Relaxed point defects in Ti4SiN2 (Cmcm)

Each is one defect in a periodic cell, named by the atoms that it adds and removes. Nearby atoms may have rearranged, and its site needn't be the most stable one. Unless it was free, the lattice is the bulk crystal's, which may come from another functional.

One interstitial H atom (HN20Si10Ti40), relaxed in r2SCAN with the lattice free:
71
Lattice="7.8709 -5.0721 0 7.8709 5.0721 0 0 0 10.6117" pbc="T T T"
N 4.738 -1.352 0.633
N 7.886 -1.348 0.636
N 11.024 -1.348 0.636
N 6.301 3.72 0.633
N 9.455 3.72 0.631
Ti 9.455 -2.671 1.102
Ti 6.317 -2.646 1.108
Ti 4.721 2.426 1.108
Ti 7.876 2.429 1.103
Ti 11.033 2.429 1.103
Si 7.868 -3.989 2.637
H 9.455 -1.666 2.637
Ti 1.584 -0.822 2.637
Ti 4.744 -0.824 2.637
Ti 7.858 -0.776 2.637
Ti 11.051 -0.776 2.637
Ti 14.165 -0.824 2.637
Si 3.171 1.083 2.637
Si 6.289 1.137 2.637
Si 9.455 1.139 2.637
Si 12.62 1.137 2.637
Ti 9.455 -2.671 4.173
Ti 6.317 -2.646 4.167
Ti 4.721 2.426 4.167
Ti 7.876 2.429 4.171
Ti 11.033 2.429 4.171
N 4.738 -1.352 4.642
N 7.886 -1.348 4.638
N 11.024 -1.348 4.638
N 6.301 3.72 4.642
N 9.455 3.72 4.643
Ti 7.88 -5.052 5.286
Ti 3.159 0.02 5.286
Ti 6.304 0.023 5.282
Ti 9.455 0.024 5.323
Ti 12.605 0.023 5.282
N 6.31 -3.684 5.942
N 4.729 1.388 5.942
N 7.876 1.391 5.942
N 11.034 1.391 5.942
N 9.455 -3.692 5.953
Ti 4.737 -2.391 6.413
Ti 7.886 -2.388 6.414
Ti 11.024 -2.388 6.414
Ti 6.301 2.681 6.413
Ti 9.455 2.685 6.414
Si 3.163 -1.083 7.943
Si 6.309 -1.076 7.943
Si 9.455 -1.069 7.943
Si 12.601 -1.076 7.943
Ti 1.584 0.838 7.943
Ti 4.731 0.848 7.943
Ti 14.178 0.848 7.943
Ti 7.88 0.854 7.943
Ti 11.029 0.854 7.943
Si 7.876 3.989 7.943
Ti 4.737 -2.391 9.473
Ti 7.886 -2.388 9.472
Ti 11.024 -2.388 9.472
Ti 6.301 2.681 9.473
Ti 9.455 2.685 9.472
N 6.31 -3.684 9.945
N 9.455 -3.692 9.933
N 4.729 1.388 9.945
N 7.876 1.391 9.944
N 11.034 1.391 9.944
Ti 7.88 -5.052 10.6
Ti 3.159 0.02 10.6
Ti 6.304 0.023 10.604
Ti 9.455 0.024 10.563
Ti 12.605 0.023 10.604

One Ti vacancy (N20Si10Ti39), relaxed in r2SCAN:
69
Lattice="-7.8719 -5.0679 0 7.8719 -5.0679 0 0 0 10.5962" pbc="T T T"
Ti -4.716 -5.067 0.018
Ti 4.716 -5.067 0.018
N 0 -6.436 0.526
N -3.152 -6.435 0.667
N 3.152 -6.435 0.667
N -1.579 -1.372 0.665
N 1.579 -1.372 0.665
Ti -1.504 -7.652 1.131
Ti 1.504 -7.652 1.131
Ti 0 -2.637 1.124
Ti -3.119 -2.684 1.157
Ti 3.119 -2.684 1.157
Si 0 -9.042 2.649
Ti -6.306 -5.879 2.649
Ti -3.173 -5.877 2.649
Ti 3.173 -5.877 2.649
Ti 6.306 -5.879 2.649
Si -1.36 -4.185 2.649
Si 1.36 -4.185 2.649
Si -4.743 -3.948 2.649
Si 4.743 -3.948 2.649
Ti -3.119 -2.684 4.141
Ti 3.119 -2.684 4.141
Ti -1.504 -7.652 4.167
Ti 1.504 -7.652 4.167
Ti 0 -2.637 4.174
N -3.152 -6.435 4.631
N 3.152 -6.435 4.631
N -1.579 -1.372 4.633
N 1.579 -1.372 4.633
N 0 -6.436 4.772
Ti 0 -10.128 5.304
Ti -4.716 -5.067 5.28
Ti -1.541 -5.078 5.334
Ti 1.541 -5.078 5.334
Ti 4.716 -5.067 5.28
N -1.572 -8.764 5.932
N 1.572 -8.764 5.932
N -3.148 -3.697 5.932
N 0 -3.681 5.945
N 3.148 -3.697 5.932
Ti -3.137 -7.475 6.399
Ti 3.137 -7.475 6.399
Ti -1.584 -2.398 6.42
Ti 1.584 -2.398 6.42
Ti 0 -7.501 6.485
Si -4.697 -6.173 7.947
Si 4.697 -6.173 7.947
Si -1.586 -6.142 7.947
Si 1.586 -6.142 7.947
Ti -6.278 -4.27 7.947
Ti 6.278 -4.27 7.947
Ti -3.158 -4.216 7.947
Ti 0 -4.216 7.947
Ti 3.158 -4.216 7.947
Si 0 -1.098 7.947
Ti 0 -7.501 9.409
Ti -3.137 -7.475 9.495
Ti 3.137 -7.475 9.495
Ti -1.584 -2.398 9.474
Ti 1.584 -2.398 9.474
N 0 -3.681 9.949
N -1.572 -8.764 9.962
N 1.572 -8.764 9.962
N -3.148 -3.697 9.962
N 3.148 -3.697 9.962
Ti 0 -10.128 10.59
Ti -1.541 -5.078 10.56
Ti 1.541 -5.078 10.56
